Relaxed structures: Mg3CdTe4

In Mg3CdTe4, one Te atom in 16 (next to 2 Cd and 2 Mg) was replaced by Cl, As or Bi. All runs used one cell of 32 atoms, in which the atoms and the lattice relaxed.

Mg3CdTe4 (P-4m2), relaxed in r2SCAN+rVV10:
{"group": "P-4m2", "cell": {"a": 4.573, "c": 12.885}, "sites": [["Cd", "1d", 0, 0, 0.5], ["Mg", "1a", 0, 0, 0], ["Mg", "2f", 0.5, 0.5, 0.2483], ["Te", "2g", 0, 0.5, 0.1242], ["Te", "2g", 0, 0.5, 0.6285]]}

Mg3CdTe4 (P-4m2), relaxed in HSEsol:
{"group": "P-4m2", "cell": {"a": 4.554, "c": 12.832}, "sites": [["Cd", "1d", 0, 0, 0.5], ["Mg", "1a", 0, 0, 0], ["Mg", "2f", 0.5, 0.5, 0.2488], ["Te", "2g", 0, 0.5, 0.1244], ["Te", "2g", 0, 0.5, 0.6275]]}

Cl substituting for Te (next to 2 Cd and 2 Mg) in Mg3CdTe4 (P-4m2), 1 in 16, relaxed in r2SCAN:
32
Lattice="0 9.1583 0 -9.1271 0 0 4.5636 4.5791 13.0522" pbc="T T T"
Te -4.564 2.29 1.576
Te 0 2.29 1.597
Te -4.564 6.869 1.572
Te 0 6.869 1.621
Mg -6.834 2.29 3.209
Mg -2.294 2.29 3.209
Mg -6.825 6.869 3.231
Mg -2.302 6.869 3.231
Te -6.825 4.564 4.828
Te -2.302 4.564 4.828
Te -6.825 9.174 4.828
Te -2.302 9.174 4.828
Cd 0 4.526 6.513
Cd -4.564 4.569 6.524
Cd -4.564 9.168 6.524
Cd 0 9.211 6.513
Te 0 6.869 8.148
Te -4.564 6.869 8.183
Te -4.564 11.448 8.232
Cl 0 11.448 8.749
Mg -2.272 6.869 9.774
Mg 2.272 6.869 9.774
Mg -2.225 11.448 9.841
Mg 2.225 11.448 9.841
Te -2.285 4.589 11.407
Te 2.285 4.589 11.407
Te -2.285 9.148 11.407
Te 2.285 9.148 11.407
Mg 0 4.581 13.026
Mg -4.564 9.166 13.045
Mg 0 9.156 13.026
Mg -4.564 13.73 13.045

Cl substituting for Te (next to 2 Cd and 2 Mg) in Mg3CdTe4 (P-4m2), 1 in 16, relaxed in PBEsol:
32
Lattice="0 9.1292 0 -9.0896 0 0 4.5448 4.5646 12.9183" pbc="T T T"
Te -4.545 2.282 1.569
Te 0 2.282 1.565
Te -4.545 6.847 1.576
Te 0 6.847 1.628
Mg -6.815 2.282 3.183
Mg -2.275 2.282 3.183
Mg -6.796 6.847 3.227
Mg -2.293 6.847 3.227
Te -6.809 4.543 4.81
Te -2.281 4.543 4.81
Te -6.809 9.151 4.81
Te -2.281 9.151 4.81
Cd -4.545 4.552 6.46
Cd 0 4.552 6.468
Cd -4.545 9.142 6.46
Cd 0 9.142 6.468
Te -4.545 6.847 8.08
Te 0 6.847 8.093
Te -4.545 11.412 8.128
Cl 0 11.412 8.5
Mg -2.278 6.847 9.687
Mg 2.278 6.847 9.687
Mg -2.195 11.412 9.686
Mg 2.195 11.412 9.686
Te -2.272 4.556 11.279
Te 2.272 4.556 11.279
Te -2.272 9.137 11.279
Te 2.272 9.137 11.279
Mg 0 4.563 12.897
Mg 0 9.131 12.897
Mg -4.545 9.155 12.908
Mg -4.545 13.668 12.908

Cl substituting for Te (next to 2 Cd and 2 Mg) in Mg3CdTe4 (P-4m2), 1 in 16, relaxed in r2SCAN+rVV10:
32
Lattice="0 9.1141 0 -9.0836 0 0 4.5418 4.5571 12.9774" pbc="T T T"
Te -4.542 2.279 1.569
Te 0 2.279 1.582
Te -4.542 6.836 1.578
Te 0 6.836 1.613
Mg -6.804 2.279 3.192
Mg -2.28 2.279 3.192
Mg -6.799 6.836 3.225
Mg -2.285 6.836 3.225
Te -6.803 4.538 4.81
Te -2.281 4.538 4.81
Te -6.803 9.133 4.81
Te -2.281 9.133 4.81
Cd -4.542 4.55 6.482
Cd 0 4.48 6.502
Cd -4.542 9.121 6.482
Cd 0 9.191 6.502
Te -4.542 6.836 8.134
Te 0 6.836 8.093
Te -4.542 11.393 8.176
Cl 0 11.393 8.658
Mg -2.257 6.836 9.715
Mg 2.257 6.836 9.715
Mg -2.215 11.393 9.768
Mg 2.215 11.393 9.768
Te -2.271 4.563 11.336
Te 2.271 4.563 11.336
Te -2.271 9.108 11.336
Te 2.271 9.108 11.336
Mg 0 4.555 12.955
Mg -4.542 9.125 12.965
Mg 0 9.116 12.955
Mg -4.542 13.66 12.965

Cl substituting for Te (next to 2 Cd and 2 Mg) in Mg3CdTe4 (P-4m2), 1 in 16, relaxed in HSE06:
32
Lattice="0 9.1569 0 -9.1287 0 0 4.5643 4.5785 13.0811" pbc="T T T"
Mg 0 4.584 0
Mg 0 9.152 0
Te -4.564 2.289 1.582
Te 0 2.289 1.608
Te -4.564 6.868 1.555
Te 0 6.868 1.626
Mg -6.834 2.289 3.216
Mg -2.294 2.289 3.216
Mg -6.816 6.868 3.223
Mg -2.312 6.868 3.223
Te -6.817 4.569 4.83
Te -2.311 4.569 4.83
Te -6.817 9.167 4.83
Te -2.311 9.167 4.83
Cd -4.564 4.563 6.546
Cd 0 4.56 6.492
Cd -4.564 9.173 6.546
Cd 0 9.176 6.492
Te -4.564 6.868 8.199
Te 0 6.868 8.17
Te -4.564 11.446 8.263
Cl 0 11.446 8.808
Mg -2.277 6.868 9.798
Mg 2.277 6.868 9.798
Mg -2.224 11.446 9.881
Mg 2.224 11.446 9.881
Te -2.29 4.595 11.439
Te 2.29 4.595 11.439
Te -2.29 9.141 11.439
Te 2.29 9.141 11.439
Mg 0 4.588 13.049
Mg 0 9.147 13.049

As substituting for Te (next to 2 Cd and 2 Mg) in Mg3CdTe4 (P-4m2), 1 in 16, relaxed in r2SCAN:
32
Lattice="0 9.0434 0 -9.1209 0 0 4.5605 4.5217 13.0663" pbc="T T T"
Te -4.56 2.261 1.621
Te 0 2.261 1.608
Te 0 6.783 1.615
Te -4.56 6.783 1.656
Mg -6.84 2.261 3.232
Mg -2.281 2.261 3.232
Mg -6.861 6.783 3.256
Mg -2.26 6.783 3.256
Te -6.869 4.511 4.883
Te -2.252 4.511 4.883
Te -6.869 9.054 4.883
Te -2.252 9.054 4.883
Cd -4.56 4.506 6.528
Cd -4.56 9.059 6.528
Cd 0 4.287 6.631
Cd 0 9.278 6.631
Te -4.56 6.783 8.213
Te 0 6.783 8.151
Te -4.56 11.304 8.234
As 0 11.304 8.301
Mg -2.169 11.304 9.742
Mg 2.169 11.304 9.742
Mg -2.261 6.783 9.803
Mg 2.261 6.783 9.803
Te -2.271 4.51 11.427
Te 2.271 4.51 11.427
Te -2.271 9.055 11.427
Te 2.271 9.055 11.427
Mg -4.56 4.518 13.03
Mg -4.56 9.047 13.03
Mg 0 9.052 13.056
Mg 0 13.556 13.056

As substituting for Te (next to 2 Cd and 2 Mg) in Mg3CdTe4 (P-4m2), 1 in 16, relaxed in PBEsol:
32
Lattice="0 8.9767 0 -9.0701 0 0 4.5351 4.4883 13.0068" pbc="T T T"
Te -4.535 2.244 1.618
Te 0 2.244 1.613
Te 0 6.732 1.615
Te -4.535 6.732 1.652
Mg -6.799 2.244 3.23
Mg -2.271 2.244 3.23
Mg -6.82 6.733 3.249
Mg -2.25 6.733 3.249
Te -6.831 4.479 4.885
Te -2.239 4.479 4.885
Te -6.831 8.986 4.885
Te -2.239 8.986 4.885
Cd -4.535 4.473 6.498
Cd -4.535 8.992 6.498
Cd 0 4.261 6.599
Cd 0 9.204 6.599
Te 0 6.732 8.086
Te -4.535 6.733 8.161
Te -4.535 11.221 8.181
As 0 11.221 8.242
Mg -2.242 6.733 9.744
Mg 2.242 6.733 9.744
Mg -2.156 11.221 9.684
Mg 2.156 11.221 9.684
Te -2.26 4.476 11.369
Te 2.26 4.476 11.369
Te -2.26 8.989 11.369
Te 2.26 8.989 11.369
Mg -4.535 4.487 12.972
Mg -4.535 8.978 12.972
Mg 0 8.985 12.993
Mg 0 13.456 12.993

As substituting for Te (next to 2 Cd and 2 Mg) in Mg3CdTe4 (P-4m2), 1 in 16, relaxed in r2SCAN+rVV10:
32
Lattice="0 8.9955 0 -9.0732 0 0 4.5366 4.4978 13.0222" pbc="T T T"
Te -4.537 2.249 1.617
Te 0 2.249 1.606
Te 0 6.747 1.609
Te -4.537 6.747 1.653
Mg -6.804 2.249 3.224
Mg -2.269 2.249 3.224
Mg -6.826 6.747 3.247
Mg -2.247 6.747 3.247
Te -6.836 4.488 4.871
Te -2.238 4.488 4.871
Te -6.836 9.006 4.871
Te -2.238 9.006 4.871
Cd -4.537 4.483 6.504
Cd -4.537 9.011 6.504
Cd 0 4.259 6.611
Cd 0 9.234 6.611
Te 0 6.747 8.109
Te -4.537 6.747 8.183
Te -4.537 11.244 8.204
As 0 11.244 8.276
Mg -2.161 11.244 9.709
Mg 2.161 11.244 9.709
Mg -2.245 6.747 9.763
Mg 2.245 6.747 9.763
Te -2.259 4.488 11.386
Te 2.259 4.488 11.386
Te -2.259 9.005 11.386
Te 2.259 9.005 11.386
Mg -4.537 4.496 12.986
Mg -4.537 8.997 12.986
Mg 0 9.005 13.012
Mg 0 13.484 13.012

As substituting for Te (next to 2 Cd and 2 Mg) in Mg3CdTe4 (P-4m2), 1 in 16, relaxed in HSE06:
32
Lattice="0 9.0382 0 -9.1206 0 0 4.5603 4.5191 13.0797" pbc="T T T"
Te -4.56 2.26 1.618
Te 0 2.26 1.609
Te 0 6.779 1.616
Te -4.56 6.779 1.655
Mg -6.838 2.26 3.229
Mg -2.282 2.26 3.229
Mg -6.86 6.779 3.254
Mg -2.26 6.779 3.254
Te -6.862 4.508 4.881
Te -2.259 4.508 4.881
Te -6.862 9.049 4.881
Te -2.259 9.049 4.881
Cd -4.56 4.504 6.539
Cd -4.56 9.054 6.539
Cd 0 4.295 6.606
Cd 0 9.262 6.606
Te -4.56 6.779 8.224
Te 0 6.779 8.172
Te -4.56 11.298 8.244
As 0 11.298 8.312
Mg -2.269 6.779 9.826
Mg 2.269 6.779 9.826
Mg -2.18 11.298 9.766
Mg 2.18 11.298 9.766
Te -2.27 4.508 11.444
Te 2.27 4.508 11.444
Te -2.27 9.049 11.444
Te 2.27 9.049 11.444
Mg -4.56 4.515 13.049
Mg -4.56 9.042 13.049
Mg 0 9.048 13.073
Mg 0 13.548 13.073

Bi substituting for Te (next to 2 Cd and 2 Mg) in Mg3CdTe4 (P-4m2), 1 in 16, spin-polarized, relaxed in r2SCAN:
32
Lattice="0 9.0815 0 -9.171 0 0 4.5855 4.5407 13.18" pbc="T T T"
Mg 0 0.034 0.035
Mg 0 4.507 0.035
Te -4.586 2.27 1.627
Te -4.586 6.811 1.601
Te 0 6.811 1.629
Te 0 2.27 1.702
Mg -6.868 6.811 3.227
Mg -2.303 6.811 3.227
Mg -6.851 2.27 3.271
Mg -2.32 2.27 3.271
Te -6.857 4.556 4.874
Te -2.314 4.556 4.874
Te -6.857 9.066 4.874
Te -2.314 9.066 4.874
Cd 0 4.458 6.52
Cd 0 9.164 6.52
Cd -4.586 4.552 6.576
Cd -4.586 9.071 6.576
Te 0 6.811 8.231
Te -4.586 6.811 8.287
Te -4.586 11.352 8.273
Bi 0 11.352 8.385
Mg -2.285 6.811 9.88
Mg 2.285 6.811 9.88
Mg -2.371 11.352 10.003
Mg 2.371 11.352 10.003
Te -2.314 4.578 11.576
Te 2.314 4.578 11.576
Te -2.314 9.044 11.576
Te 2.314 9.044 11.576
Mg 0 4.548 13.161
Mg 0 9.074 13.161

Bi substituting for Te (next to 2 Cd and 2 Mg) in Mg3CdTe4 (P-4m2), 1 in 16, spin-polarized, relaxed in PBEsol:
32
Lattice="0 9.0149 0 -9.1202 0 0 4.5601 4.5075 13.1165" pbc="T T T"
Mg 0 0.041 0.039
Mg 0 4.467 0.039
Te -4.56 2.254 1.622
Te -4.56 6.761 1.594
Te 0 6.761 1.625
Te 0 2.254 1.716
Mg -6.828 6.761 3.216
Mg -2.292 6.761 3.216
Mg -6.807 2.254 3.27
Mg -2.313 2.254 3.27
Te -6.819 4.526 4.873
Te -2.301 4.526 4.873
Te -6.819 8.997 4.873
Te -2.301 8.997 4.873
Cd 0 4.423 6.487
Cd -4.56 4.521 6.544
Cd -4.56 9.001 6.544
Cd 0 9.1 6.487
Te -4.56 6.761 8.23
Te 0 6.761 8.162
Te -4.56 11.269 8.208
Bi 0 11.269 8.342
Mg -2.267 6.761 9.813
Mg 2.267 6.761 9.813
Mg -2.367 11.269 9.946
Mg 2.367 11.269 9.946
Te -2.304 4.55 11.516
Te 2.304 4.55 11.516
Te -2.304 8.973 11.516
Te 2.304 8.973 11.516
Mg 0 4.515 13.09
Mg 0 9.007 13.09

Bi substituting for Te (next to 2 Cd and 2 Mg) in Mg3CdTe4 (P-4m2), 1 in 16, spin-polarized, relaxed in r2SCAN+rVV10:
32
Lattice="0 9.0299 0 -9.1249 0 0 4.5625 4.515 13.1345" pbc="T T T"
Mg 0 0.037 0.036
Mg 0 4.478 0.036
Te -4.562 2.257 1.622
Te -4.562 6.772 1.596
Te 0 6.772 1.624
Te 0 2.257 1.704
Mg -6.834 6.772 3.216
Mg -2.291 6.772 3.216
Mg -6.814 2.257 3.264
Mg -2.311 2.257 3.264
Te -6.823 4.531 4.861
Te -2.302 4.531 4.861
Te -6.823 9.013 4.861
Te -2.302 9.013 4.861
Cd 0 4.427 6.498
Cd 0 9.118 6.498
Cd -4.562 4.527 6.554
Cd -4.562 9.018 6.554
Te 0 6.772 8.191
Te -4.562 11.287 8.24
Te -4.562 6.772 8.258
Bi 0 11.287 8.361
Mg -2.269 6.772 9.839
Mg 2.269 6.772 9.839
Mg -2.363 11.287 9.967
Mg 2.363 11.287 9.967
Te -2.303 4.555 11.534
Te 2.303 4.555 11.534
Te -2.303 8.99 11.534
Te 2.303 8.99 11.534
Mg 0 4.522 13.113
Mg 0 9.022 13.113

Bi substituting for Te (next to 2 Cd and 2 Mg) in Mg3CdTe4 (P-4m2), 1 in 16, spin-polarized, relaxed in HSEsol (doubtful):
32
Lattice="0 9.0196 0 -9.1099 0 0 4.555 4.5098 13.0242" pbc="T T T"
Mg 0 0.034 0.033
Mg 0 4.476 0.033
Te -4.555 2.255 1.61
Te -4.555 6.765 1.586
Te 0 6.765 1.615
Te 0 2.255 1.688
Mg -6.805 2.255 3.241
Mg -2.305 2.255 3.241
Mg -6.821 6.765 3.199
Mg -2.288 6.765 3.199
Te -6.809 4.524 4.834
Te -2.301 4.524 4.834
Te -6.809 9.006 4.834
Te -2.301 9.006 4.834
Cd 0 4.454 6.434
Cd 0 9.076 6.434
Cd -4.555 4.52 6.505
Cd -4.555 9.01 6.505
Te 0 6.765 8.127
Te -4.555 6.765 8.175
Te -4.555 11.274 8.158
Bi 0 11.274 8.285
Mg -2.27 6.765 9.755
Mg 2.27 6.765 9.755
Mg -2.36 11.274 9.87
Mg 2.36 11.274 9.87
Te -2.299 4.547 11.434
Te 2.299 4.547 11.434
Te -2.299 8.983 11.434
Te 2.299 8.983 11.434
Mg 0 4.516 13.001
Mg 0 9.013 13.001

Bi substituting for Te (next to 2 Cd and 2 Mg) in Mg3CdTe4 (P-4m2), 1 in 16, spin-polarized, relaxed in HSE06 (doubtful):
32
Lattice="0 9.1059 0 -9.1937 0 0 4.5968 4.5529 13.13" pbc="T T T"
Mg 0 0.031 0.033
Mg 0 4.522 0.033
Te -4.597 2.276 1.618
Te -4.597 6.829 1.593
Te 0 6.829 1.625
Te 0 2.276 1.69
Mg -6.883 6.829 3.215
Mg -2.311 6.829 3.215
Mg -6.869 2.276 3.253
Mg -2.324 2.276 3.253
Te -6.869 4.565 4.853
Te -2.324 4.565 4.853
Te -6.869 9.093 4.853
Te -2.324 9.093 4.853
Cd 0 4.497 6.482
Cd 0 9.162 6.482
Cd -4.597 4.562 6.558
Cd -4.597 9.097 6.558
Te 0 6.829 8.217
Te -4.597 11.382 8.245
Te -4.597 6.829 8.258
Bi 0 11.382 8.366
Mg -2.293 6.829 9.85
Mg 2.293 6.829 9.85
Mg -2.382 11.382 9.962
Mg 2.382 11.382 9.962
Te -2.319 4.588 11.533
Te 2.319 4.588 11.533
Te -2.319 9.071 11.533
Te 2.319 9.071 11.533
Mg 0 4.56 13.11
Mg 0 9.099 13.11
